Relaxed surfaces of Li10CdCa4Si5S20 (I222)

Miller indices refer to the conventional cell with roughly a = 31.6 Å, b = 6.3 Å, c = 7.6 Å. A slab's termination, or an adsorbate's site, needn't be the most stable one. Unless it was free, the lattice is the bulk crystal's, which may come from another functional.

A (001) slab (12 Ca, 3 Cd, 30 Li, 60 S and 15 Si atoms), relaxed in r2SCAN+rVV10 with the first 50 atoms held:
120
Lattice="6.327 0 0 0 31.6368 0 0 0 26.4459" pbc="T T F"
Li 3.163 0 11.301
Li 0.02 3.128 11.306
Li 3.182 6.325 11.323
Li 0.019 9.494 11.327
Li 3.184 12.69 11.343
Li 0 15.818 11.349
Li 3.143 18.947 11.343
Li 6.308 22.143 11.327
Li 3.145 25.312 11.323
Li 6.307 28.509 11.306
S 5.107 5.073 12.002
S 1.249 7.552 12.034
S 5.127 11.452 12
S 1.2 20.184 12
S 5.078 24.085 12.034
S 1.22 26.564 12.002
S 1.258 1.244 12.053
S 1.296 13.955 12.079
S 5.031 17.682 12.079
S 5.069 30.392 12.053
Si 0 0 13.223
Ca 3.163 3.151 13.223
Si 0 6.311 13.223
Ca 3.163 9.51 13.223
Si 0 12.71 13.223
Cd 3.163 15.818 13.223
Si 0 18.927 13.223
Ca 3.163 22.127 13.223
Si 0 25.326 13.223
Ca 3.163 28.486 13.223
S 5.069 1.244 14.393
S 1.22 5.073 14.443
S 5.078 7.552 14.412
S 1.2 11.452 14.446
S 5.031 13.955 14.367
S 1.296 17.682 14.367
S 5.127 20.184 14.446
S 1.249 24.085 14.412
S 5.107 26.564 14.443
S 1.258 30.392 14.393
Li 3.163 0 15.145
Li 6.307 3.128 15.14
Li 3.145 6.325 15.123
Li 6.308 9.494 15.119
Li 3.143 12.69 15.103
Li 0 15.818 15.097
Li 3.184 18.947 15.103
Li 0.019 22.143 15.119
Li 3.182 25.312 15.123
Li 0.02 28.509 15.14
Li 3.257 12.838 7.474
Li 3.07 18.799 7.474
Li 3.163 0 7.774
S 1.936 8.571 7.881
S 4.391 23.066 7.881
S 4.29 4.299 8.098
S 2.037 27.338 8.098
S 4.542 11.067 8.226
S 1.858 14.538 8.165
S 4.469 17.099 8.165
S 1.785 20.57 8.226
S 1.713 1.736 8.318
S 4.614 29.901 8.318
Li 6.103 9.293 8.356
Li 0.224 22.344 8.356
Si 3.165 9.62 9.164
Si 3.162 22.017 9.164
Si 3.118 3.053 9.297
Si 3.163 15.818 9.265
Si 3.209 28.584 9.297
Ca 6.152 5.778 9.47
Ca 0.175 25.859 9.47
Ca 0.074 12.764 9.728
Ca 6.253 18.873 9.728
Cd 0 0 9.764
S 4.531 8.318 10.224
S 1.796 23.318 10.224
S 4.397 14.615 10.549
S 1.93 17.022 10.549
S 4.4 1.904 10.599
S 1.953 4.341 10.622
S 1.987 10.74 10.596
S 4.34 20.896 10.596
S 4.374 27.296 10.622
S 1.926 29.733 10.599
S 1.926 1.904 15.846
S 4.374 4.341 15.824
S 1.953 27.296 15.824
S 4.4 29.733 15.846
S 4.34 10.74 15.85
S 1.93 14.615 15.896
S 4.397 17.022 15.896
S 1.987 20.896 15.85
S 1.796 8.318 16.222
S 4.531 23.318 16.222
Cd 0 0 16.682
Ca 6.253 12.764 16.718
Ca 0.074 18.873 16.718
Ca 0.175 5.778 16.976
Ca 6.152 25.859 16.976
Si 3.209 3.053 17.149
Si 3.118 28.584 17.149
Si 3.163 15.818 17.181
Si 3.162 9.62 17.281
Si 3.165 22.017 17.281
S 4.614 1.736 18.128
Li 0.224 9.293 18.09
Li 6.103 22.344 18.09
S 1.713 29.901 18.128
S 1.785 11.067 18.22
S 4.542 20.57 18.22
S 2.037 4.299 18.347
S 4.469 14.538 18.28
S 1.858 17.099 18.28
S 4.29 27.338 18.347
S 4.391 8.571 18.565
S 1.936 23.066 18.565
Li 3.163 0 18.672
Li 3.07 12.838 18.972
Li 3.257 18.799 18.972

A (512) slab (20 Ca, 5 Cd, 50 Li, 100 S and 25 Si atoms), relaxed in r2SCAN+rVV10 with the first 80 atoms held:
200
Lattice="14.757 0 0 6.1846 17.7891 0 0 0 29.6078" pbc="T T F"
S 14.398 2.411 13.314
S 7.658 3.213 13.299
S 9.791 5.987 13.328
S 5.084 9.576 13.331
S 13.099 10.381 13.312
S 10.568 16.672 13.347
S 4.266 2.375 13.383
S 14.298 5.955 13.389
S 2.983 6.778 13.35
S 9.673 9.534 13.414
S 4.902 13.144 13.411
S 15.28 13.162 13.375
S 8.411 13.867 13.36
S 15.04 16.651 13.388
S 18.482 17.356 13.372
S 7.125 17.069 13.93
S 11.006 2.83 14.044
S 6.349 6.434 14.021
S 11.772 13.541 13.993
S 16.415 9.987 14.079
Si 13.998 0.53 14.221
Li 2.938 0.56 14.206
Ca 6.619 0.568 14.24
Ca 1.953 4.12 14.237
Li 5.657 4.14 14.234
Si 9.332 4.122 14.238
Li 8.372 7.701 14.24
Li 6.39 14.82 14.227
Si 10.091 14.811 14.246
Cd 17.47 14.811 14.246
Li 10.301 0.536 14.253
Li 13.006 4.13 14.255
Si 4.666 7.71 14.253
Ca 12.044 7.712 14.254
Li 15.717 7.694 14.254
Ca 7.379 11.264 14.251
Li 11.094 11.282 14.267
Si 14.757 11.302 14.271
Li 18.42 11.287 14.257
Li 13.793 14.801 14.264
S 8.972 0.921 16.209
S 2.232 1.724 16.194
S 4.366 4.497 16.222
S 12.315 5.289 16.245
S 14.416 8.087 16.226
S 7.673 8.892 16.207
S 19.899 15.183 16.242
S 13.598 0.886 16.277
S 8.872 4.466 16.284
S 4.248 8.045 16.308
S 9.855 11.673 16.27
S 14.234 11.655 16.305
S 17.742 12.378 16.254
S 9.615 15.162 16.283
S 13.057 15.867 16.267
S 16.457 15.58 16.825
S 5.581 1.341 16.939
S 15.681 4.944 16.915
S 6.346 12.052 16.888
S 10.99 8.497 16.974
Si 3.907 2.633 17.133
Li 7.581 2.64 17.149
Ca 11.285 2.631 17.132
Li 14.989 2.651 17.129
Li 2.947 6.212 17.135
Ca 6.619 6.223 17.149
Li 10.291 6.204 17.148
Si 13.998 6.221 17.148
Ca 16.71 9.775 17.146
Si 4.666 13.321 17.14
Cd 12.044 13.321 17.14
Li 15.721 13.331 17.122
Li 11.06 16.836 17.147
Si 14.757 16.83 17.115
Ca 7.379 16.868 17.135
Li 18.454 16.86 17.101
Li 5.669 9.793 17.162
Si 9.332 9.813 17.166
Li 12.994 9.798 17.152
Li 8.367 13.312 17.159
S 9.305 13.17 7.506
S 15.305 1.98 7.6
S 8.369 2.326 7.622
S 10.702 5.396 7.628
S 3.774 5.992 7.626
S 11.596 16.243 7.604
S 19.142 16.743 7.572
S 6.117 9.003 7.654
S 13.817 9.613 7.704
S 16.123 12.634 7.663
Li 11.01 0.14 8.137
Li 13.589 3.423 8.203
S 7.716 16.592 8.214
Li 6.559 3.625 8.29
Li 9.033 6.887 8.299
Li 16.721 7.263 8.327
Li 4.415 10.455 8.304
Li 11.965 10.923 8.251
Li 14.448 14.151 8.292
Si 14.607 0.08 8.368
S 11.693 2.258 8.43
S 7.069 5.823 8.439
S 17.16 9.459 8.379
Li 9.796 17.534 8.354
Si 10.013 3.519 8.475
Si 5.409 7.125 8.477
Si 15.491 10.746 8.489
Si 10.826 14.353 8.466
S 12.492 13.078 8.608
Ca 2.713 3.534 8.784
Ca 12.848 7.101 8.821
Ca 8.204 10.666 8.833
Ca 18.297 14.256 8.781
Li 7.781 14.376 8.79
Cd 13.509 17.753 8.908
S 9.784 0.224 10.296
S 3.065 1.127 10.303
S 5.142 3.794 10.301
S 13.198 4.674 10.309
S 15.278 7.364 10.317
S 8.559 8.255 10.328
S 18.67 11.822 10.301
S 5.935 14.542 10.342
S 10.618 10.974 10.354
S 10.054 14.81 10.437
S 13.925 15.3 10.402
S 14.215 0.379 10.474
S 9.56 3.905 10.532
S 4.924 7.499 10.535
S 15.103 11.046 10.581
Cd 7.942 16.538 10.954
S 6.368 0.707 11.225
S 17.246 14.994 11.248
Li 0.942 2.001 11.333
Si 4.697 2.01 11.34
Li 8.388 2.02 11.316
Ca 11.977 2.056 11.269
S 1.731 4.29 11.27
Ca 7.364 5.617 11.299
Li 11.069 5.555 11.326
S 11.836 7.873 11.27
Li 6.411 9.145 11.344
Li 13.864 9.194 11.334
Ca 17.465 9.223 11.285
S 7.169 11.47 11.286
Li 3.747 5.63 11.352
Si 14.799 5.58 11.36
Si 10.156 9.175 11.376
Ca 12.931 12.702 11.399
Li 16.575 12.708 11.37
Si 5.47 12.757 11.387
Li 9.233 12.794 11.432
Li 11.769 16.2 11.359
Si 15.535 16.25 11.376
Li 19.281 16.286 11.391
S 11.698 0.139 19.077
S 9.028 6.467 19.147
S 17.137 7.449 19.116
S 14.548 13.578 19.114
S 13.974 2.843 19.241
S 13.613 6.471 19.242
S 18.946 13.716 19.223
S 9.874 16.971 19.245
S 14.416 17.182 19.205
S 3.451 2.935 19.254
S 7.104 3.519 19.28
S 4.774 10.043 19.334
S 8.986 10.041 19.286
S 12.671 10.53 19.382
Cd 6.924 11.569 19.41
S 7.862 14.084 19.402
S 11.339 13.844 19.465
Ca 5.963 0.944 19.607
Ca 15.898 4.92 19.598
Ca 11.343 8.119 19.647
Ca 16.529 15.365 19.568
S 10.492 3.404 19.663
S 5.68 6.751 19.722
S 16.005 10.617 19.774
Li 10.698 11.651 19.808
S 6.462 17.415 19.827
Li 2.236 0.872 20
Si 13.399 0.947 20.119
Li 5.178 4.525 20.079
Li 18.028 11.654 20.125
Li 5.919 15.161 20.099
Si 8.809 4.564 20.181
Si 4.142 8.101 20.225
Si 14.27 11.776 20.24
Si 9.716 14.994 20.195
Li 10.6 1.34 20.81
Li 12.434 3.524 20.971
Li 7.584 6.867 21.133
Li 16.326 8.748 21.124
Li 12.144 13.813 21.791
S 12.733 1.37 22.042
S 8.496 4.948 22.166
S 3.632 8.281 22.189
S 13.866 12.185 22.209
S 9.969 15.003 22.213

A (510) slab (16 Ca, 4 Cd, 40 Li, 80 S and 20 Si atoms), relaxed in r2SCAN+rVV10 with the first 60 atoms held:
160
Lattice="7.5927 0 0 -3.7963 22.3699 0 0 0 32.9864" pbc="T T F"
S 2.626 6.244 14.75
Si 0 8.91 14.72
S 2.576 11.673 14.735
Ca 0 13.41 14.746
Si 3.796 13.411 14.747
S 2.607 15.172 14.742
Si 0 0.04 14.798
Ca 3.796 0.01 14.768
S 6.449 1.837 14.762
S 2.626 2.706 14.769
Cd 0 4.475 14.759
Si 3.796 4.475 14.759
S -1.144 7.113 14.757
Ca 3.796 8.94 14.75
S -1.223 10.648 14.761
S -1.189 16.148 14.777
Si 0 17.909 14.771
Ca 3.796 17.911 14.773
S -1.221 19.647 14.784
S 2.573 20.672 14.758
S 4.966 4.466 16.528
S 1.223 8.951 16.458
S 4.985 13.406 16.508
S 1.221 17.922 16.509
S 1.144 0.004 16.595
Li 1.874 2.238 16.996
Li 5.718 2.238 16.996
Li 1.88 6.701 16.957
Li 5.713 6.673 16.985
Li -1.896 11.171 17.008
Li 1.896 11.198 16.981
Li -1.9 15.649 17.011
Li 1.9 15.675 16.985
Li -1.917 20.145 17.035
Li 1.917 20.174 17.007
S 1.144 4.473 17.397
S 4.966 0.011 17.464
S 5.017 8.925 17.483
S 1.189 13.441 17.484
S -2.573 17.896 17.534
Cd 0 0.001 19.233
Si 3.796 0.001 19.233
S 2.626 1.771 19.224
S 6.449 2.64 19.231
Si 0 4.436 19.194
Ca 3.796 4.467 19.224
S 6.37 6.174 19.235
S 2.576 7.2 19.209
Ca 0 8.936 19.22
Si 3.796 8.938 19.221
S 2.607 10.699 19.216
Si 0 13.435 19.245
Ca 3.796 13.437 19.247
S 2.573 16.199 19.232
Ca 0 17.906 19.242
S 2.653 19.733 19.236
S -1.17 20.602 19.243
S -1.189 11.674 19.251
S -1.221 15.173 19.258
Si 3.796 17.936 19.272
S 0.681 0.09 7.598
S 0.651 17.891 7.592
Li 6.425 1.434 7.803
Li -1.186 16.516 7.818
Li 1.911 19.855 8.018
Li -1.871 20.474 8.019
Li 6.29 7.39 8.089
S 0.455 8.929 8.109
Li 1.817 15.977 8.137
Li 1.829 2.001 8.165
S 4.355 8.757 8.194
Li -1.435 10.306 8.198
Li 2.157 7.236 8.276
Li 1.602 10.975 8.517
S 1.468 13.438 8.507
S -2.719 18.125 8.517
S 1.091 22.217 8.531
S 1.515 4.559 8.582
S -1.396 11.946 9.909
S 6.377 2.735 9.972
S -1.204 15.28 9.997
Si 0.069 4.417 10.129
S 6.314 6.072 10.086
Si 0.007 13.535 10.05
Si 3.879 8.923 10.246
Ca -0.026 18.071 10.208
Ca 3.77 22.234 10.192
Si 3.809 0.01 10.313
S 2.656 16.147 10.345
Si 3.799 17.941 10.3
S 2.654 1.798 10.373
Ca 3.786 4.397 10.423
Ca 3.783 13.521 10.357
S 2.527 19.637 10.381
S -1.263 20.689 10.398
Cd 0.16 8.479 10.543
S 2.846 10.748 10.511
S 2.733 7.153 10.609
S 5.38 8.938 11.791
S 0.994 13.431 11.984
S 5.008 0.062 12.092
S 1.021 4.425 12.091
S -2.611 17.894 12.09
Li -1.779 11.263 12.236
Li 5.881 2.258 12.378
Li 5.713 6.638 12.406
Li -1.772 15.682 12.382
Li 1.889 2.232 12.544
Li 1.794 11.241 12.505
Li 1.838 15.66 12.493
Li 1.815 20.174 12.532
Li 1.757 6.615 12.63
Li -1.972 20.123 12.552
S 5.015 4.448 13.033
S 1.256 8.941 13.024
S 5.041 13.428 13.033
S 1.261 0.014 13.123
S 1.221 17.909 13.064
S 1.203 4.507 20.996
S 4.937 8.946 21.02
S 1.198 13.446 21.039
S -2.747 17.883 21.15
S 1.15 22.33 21.064
Li 1.786 2.192 21.405
Li 5.648 2.226 21.441
Li 2.001 6.79 21.472
Li 5.877 6.871 21.537
Li 1.859 11.079 21.453
Li 1.989 15.8 21.515
Li -1.745 11.082 21.565
Li -1.593 15.844 21.625
Li -1.704 19.948 21.586
Li 2.108 20.013 21.572
S 0.931 17.911 21.832
S 4.974 4.521 21.928
S 1.039 8.887 21.925
S -2.705 22.312 21.898
S 5.104 13.455 22.019
Si 3.384 4.36 23.223
Si 3.432 13.356 23.207
Si 7.153 0.201 23.266
Ca 0.012 4.717 23.56
Ca -0.044 22.18 23.559
Ca 3.835 8.952 23.732
Ca 0.077 13.314 23.669
S 6.48 2.059 23.803
S 2.602 2.576 23.815
S 2.573 11.613 23.803
Cd 4.071 17.605 23.837
Si 0.176 17.956 23.821
S 2.51 6.06 23.915
S 6.319 7.221 23.915
Si 0.088 8.928 23.875
S -1.195 10.674 23.914
S 2.521 15.04 23.868
S -1.167 19.642 24.006
S 2.44 20.936 24.014
S -1.18 16.253 24.067
S 1.857 17.963 25.119
S 1.543 8.863 25.336

A (510) slab (16 Ca, 4 Cd, 40 Li, 80 S and 20 Si atoms), relaxed in r2SCAN+rVV10 with the first 60 atoms held:
160
Lattice="7.5927 0 0 -3.7963 22.3699 0 0 0 32.9164" pbc="T T F"
S 2.573 1.699 14.71
S 6.372 2.725 14.684
Si 0 4.462 14.697
Ca 3.796 4.461 14.695
S 6.404 6.223 14.691
S 2.607 7.199 14.726
Ca 0 8.962 14.722
Si 3.796 8.96 14.721
S 2.576 10.698 14.733
S -1.223 11.723 14.707
Ca 3.796 13.431 14.718
Si 0 13.461 14.748
S -1.144 15.258 14.711
S 2.626 16.127 14.718
Cd 0 17.896 14.709
Si 3.796 17.896 14.709
S 2.626 19.666 14.699
S -1.144 20.534 14.706
Si 0 22.331 14.67
Ca 3.796 22.361 14.7
S 5.019 0.002 16.408
S 1.189 4.457 16.458
S 5.017 8.973 16.458
S 1.144 13.425 16.545
S -2.626 17.887 16.478
Li 5.692 2.249 16.931
Li 5.697 6.726 16.934
Li -1.874 15.659 16.946
Li 1.874 15.659 16.946
Li -1.88 20.094 16.935
Li 1.88 20.122 16.906
Li 1.9 2.222 16.957
Li 1.896 6.7 16.961
Li -1.88 11.225 16.957
Li 1.88 11.196 16.985
S 1.144 17.894 17.347
S 4.985 4.492 17.434
S 4.966 13.432 17.413
S -2.576 22.346 17.433
S 1.223 8.947 17.484
Si 0 17.858 19.144
S 6.404 1.75 19.165
S 2.607 2.725 19.2
Ca 0 4.488 19.196
Si 3.796 4.486 19.195
S 2.576 6.224 19.207
S -1.223 7.25 19.181
Si 0 8.987 19.222
Ca 3.796 8.957 19.192
S -1.144 10.784 19.185
S 2.626 11.653 19.192
Cd 0 13.423 19.183
Si 3.796 13.423 19.183
S 2.626 15.192 19.173
S -1.144 16.061 19.18
Ca 3.796 17.888 19.174
S -1.223 19.595 19.184
S 2.576 20.621 19.158
Ca 0 22.357 19.169
Si 3.796 22.359 19.171
S 0.747 4.585 7.553
Li 6.449 5.912 7.729
S 0.488 13.423 7.695
Li -1.271 11.926 7.929
Li -1.328 14.851 7.945
S 4.278 0.034 8.009
Li 1.879 2.48 7.956
Li 1.796 6.564 8.087
Li 2.068 11.718 8.089
Li -1.403 21.117 8.133
S 0.623 0.262 8.181
Li 5.958 1.75 8.163
S 4.42 13.363 8.243
Li 1.869 15.284 8.153
S 1.493 9.063 8.444
Li 1.588 20.384 8.434
S 5.031 4.24 8.519
S 1.462 17.816 8.531
S -1.429 19.335 9.818
S 6.353 7.298 9.863
Si 0.06 8.979 10.013
S -1.248 10.676 10.004
Si -0.019 17.785 10.05
Ca -0.027 4.39 10.141
S -1.189 16.001 10.07
Si 0.081 -0.001 10.186
Si 3.854 4.508 10.217
S 2.717 6.309 10.25
S 2.527 2.851 10.314
Ca 3.775 8.953 10.31
Si 3.783 13.406 10.258
Cd 3.877 0.562 10.37
S 2.591 11.656 10.441
Ca 0.18 13.396 10.407
S 2.602 15.161 10.442
Ca 3.751 17.871 10.358
S 2.827 20.537 10.421
S 6.518 1.753 10.572
S -2.247 22.293 11.767
S 5.121 13.397 11.932
S 4.997 4.558 12.032
S 1.023 8.917 11.961
S 0.949 17.937 12.017
Li -1.663 20.016 12.193
Li 5.866 6.765 12.279
Li -1.832 11.149 12.34
Li 1.715 2.212 12.435
Li 1.935 6.721 12.435
Li -1.849 15.677 12.378
Li 5.519 2.303 12.545
Li 1.806 11.108 12.544
Li 1.831 20.117 12.467
Li 1.757 15.746 12.555
S 1.252 4.492 13.013
S 5.014 8.96 12.985
S -2.592 17.879 12.976
S 1.243 22.366 12.976
S 1.306 13.418 13.109
S 1.189 17.894 20.944
S 5.01 4.469 20.973
S 4.836 13.447 21.035
S -2.66 22.342 20.972
S 1.171 8.992 21.055
Li 5.758 2.115 21.418
Li -1.829 11.378 21.449
Li 1.785 15.543 21.363
Li 1.893 20.221 21.402
Li 2.081 2.059 21.516
Li 1.866 6.688 21.51
Li 5.755 6.737 21.505
Li 2.212 11.305 21.455
Li -1.754 15.553 21.463
Li -1.719 20.238 21.501
S 0.943 13.315 21.795
S 1.213 4.403 21.941
S 4.987 9.004 21.91
S -2.55 17.886 21.882
S 1.018 22.362 21.873
Si 3.382 17.886 23.084
Si -0.389 4.438 23.238
Si 3.432 8.762 23.232
Cd 0.141 10.022 23.248
Ca 3.924 4.22 23.582
Ca 0.023 17.968 23.584
Ca 3.782 13.603 23.677
S 2.482 16.177 23.734
Ca -3.756 22.313 23.69
S 6.354 2.684 23.825
S 2.761 6.947 23.82
Si 0.016 13.507 23.762
S -1.239 15.241 23.824
S 2.526 19.597 23.764
Si 0.079 22.327 23.832
S 2.562 1.69 23.885
S 6.337 6.143 23.873
S 2.587 10.499 23.944
S -1.407 11.844 23.916
S -1.235 20.596 23.862
S 1.484 13.361 25.195
S 1.536 22.314 25.293

A (100) slab (4 Ca, 1 Cd, 10 Li, 20 S and 5 Si atoms), relaxed in r2SCAN+rVV10 with the first 12 atoms held:
40
Lattice="6.327 0 0 0 7.5927 0 0 0 30.1315" pbc="T T F"
S 1.943 2.576 13.183
S 4.383 5.017 13.183
S 5.127 1.223 13.89
S 1.2 6.37 13.89
Si 0 0 15.147
Li 3.184 1.88 15.127
Ca 0 3.796 15.104
Li 3.143 5.713 15.127
S 1.296 1.144 16.392
S 5.031 6.449 16.392
S 4.421 2.626 17.011
S 1.906 4.966 17.011
S 5.453 1.547 7.428
S 0.874 6.045 7.428
Si 0 0 8.55
Li 3.62 1.395 8.889
Ca 0 3.796 8.909
Li 2.707 6.198 8.889
S 1.43 0.997 9.862
S 4.897 6.595 9.862
S 4.455 2.627 10.747
S 1.872 4.965 10.747
Li 0.091 1.785 11.867
Li 6.236 5.808 11.867
Ca 3.163 0 12.016
Si 3.163 3.796 11.956
Cd 3.163 0 18.177
Si 3.163 3.796 18.246
Li 6.248 1.761 18.317
Li 0.079 5.832 18.317
S 1.856 2.662 19.458
S 4.471 4.93 19.458
S 4.86 0.967 20.247
S 1.467 6.626 20.247
Li 2.67 1.362 21.229
Ca 0 3.796 21.235
Li 3.657 6.231 21.229
Si 0 0 21.555
S 0.826 1.55 22.698
S 5.501 6.043 22.698

A (100) slab (4 Ca, 1 Cd, 10 Li, 20 S and 5 Si atoms), relaxed in r2SCAN+rVV10 with the first 12 atoms held:
40
Lattice="6.327 0 0 0 7.5927 0 0 0 30.1239" pbc="T T F"
S 1.867 2.653 13.198
S 4.46 4.94 13.198
S 5.069 1.17 13.818
S 1.258 6.423 13.818
Si 0 0 15.062
Li 3.163 1.922 15.062
Cd 0 3.796 15.062
Li 3.163 5.671 15.062
S 1.258 1.17 16.306
S 5.069 6.423 16.306
S 4.46 2.653 16.926
S 1.867 4.94 16.926
S 5.442 1.545 7.431
S 0.885 6.048 7.431
Si 0 0 8.553
Li 3.57 1.435 8.844
Li 2.757 6.158 8.844
Ca 0 3.796 8.93
S 1.412 1.028 9.858
S 4.915 6.564 9.858
S 4.412 2.597 10.737
S 1.915 4.996 10.737
Li 0.059 1.787 11.871
Li 6.268 5.806 11.871
Ca 3.163 0 11.973
Si 3.163 3.796 11.964
Ca 3.163 0 18.151
Si 3.163 3.796 18.16
Li 6.268 1.787 18.253
Li 0.059 5.806 18.253
S 1.915 2.597 19.387
S 4.412 4.996 19.387
S 4.915 1.028 20.266
S 1.412 6.564 20.266
Ca 0 3.796 21.194
Li 2.757 1.435 21.28
Li 3.57 6.158 21.28
Si 0 0 21.571
S 0.885 1.545 22.693
S 5.442 6.048 22.693

A (100) slab (8 Ca, 2 Cd, 20 Li, 40 S and 10 Si atoms), relaxed in r2SCAN+rVV10 with the first 44 atoms held:
80
Lattice="6.327 0 0 0 7.5927 0 0 0 45.9499" pbc="T T F"
Si 0 0 15.147
Li 3.184 1.88 15.127
Ca 0 3.796 15.104
Li 3.143 5.713 15.127
S 1.296 1.144 16.392
S 5.031 6.449 16.392
S 4.421 2.626 17.011
S 1.906 4.966 17.011
Cd 3.163 0 18.256
Li 0 1.874 18.256
Si 3.163 3.796 18.256
Li 0 5.718 18.256
S 1.906 2.626 19.5
S 4.421 4.966 19.5
S 5.031 1.144 20.119
S 1.296 6.449 20.119
Si 0 0 21.364
Li 3.143 1.88 21.384
Ca 0 3.796 21.407
Li 3.184 5.713 21.384
S 1.2 1.223 22.622
S 5.127 6.37 22.622
S 4.383 2.576 23.328
S 1.943 5.017 23.328
Ca 3.163 0 24.564
Li 6.308 1.896 24.58
Si 3.163 3.796 24.566
Li 0.019 5.697 24.58
S 1.914 2.607 25.808
S 4.413 4.985 25.808
S 5.078 1.189 26.522
S 1.249 6.404 26.522
Li 3.145 1.9 27.749
Li 3.182 5.692 27.749
Si 0 0 27.763
Ca 0 3.796 27.766
S 1.22 1.221 29.001
S 5.107 6.372 29.001
S 4.364 2.573 29.708
S 1.963 5.019 29.708
Ca 3.163 0 30.923
Li 6.307 1.917 30.946
Li 0.02 5.676 30.946
Si 3.163 3.796 30.965
S 5.453 1.548 7.429
S 0.874 6.045 7.429
Si 0 0 8.551
Li 3.624 1.397 8.899
Ca 0 3.796 8.907
Li 2.703 6.196 8.899
S 1.432 0.996 9.864
S 4.895 6.597 9.864
S 4.462 2.637 10.754
S 1.865 4.956 10.754
Li 0.099 1.783 11.857
Li 6.228 5.81 11.857
Ca 3.163 0 12.023
Si 3.163 3.796 11.968
S 1.95 2.549 13.183
S 4.377 5.043 13.183
S 5.15 1.235 13.883
S 1.177 6.358 13.883
S 1.902 2.624 32.215
S 4.425 4.969 32.215
S 5.097 1.224 32.842
S 1.229 6.368 32.842
Cd 0 3.796 33.966
Si 0 0 34.065
Li 3.258 2.036 34.161
Li 3.069 5.556 34.161
S 1.326 1.111 35.276
S 5.001 6.482 35.276
S 4.637 2.841 36.069
S 1.69 4.752 36.069
Li 0.509 2.441 37.03
Li 5.818 5.151 37.03
Ca 3.163 0 37.077
Si 3.163 3.796 37.379
S 2.335 2.248 38.523
S 3.992 5.345 38.523
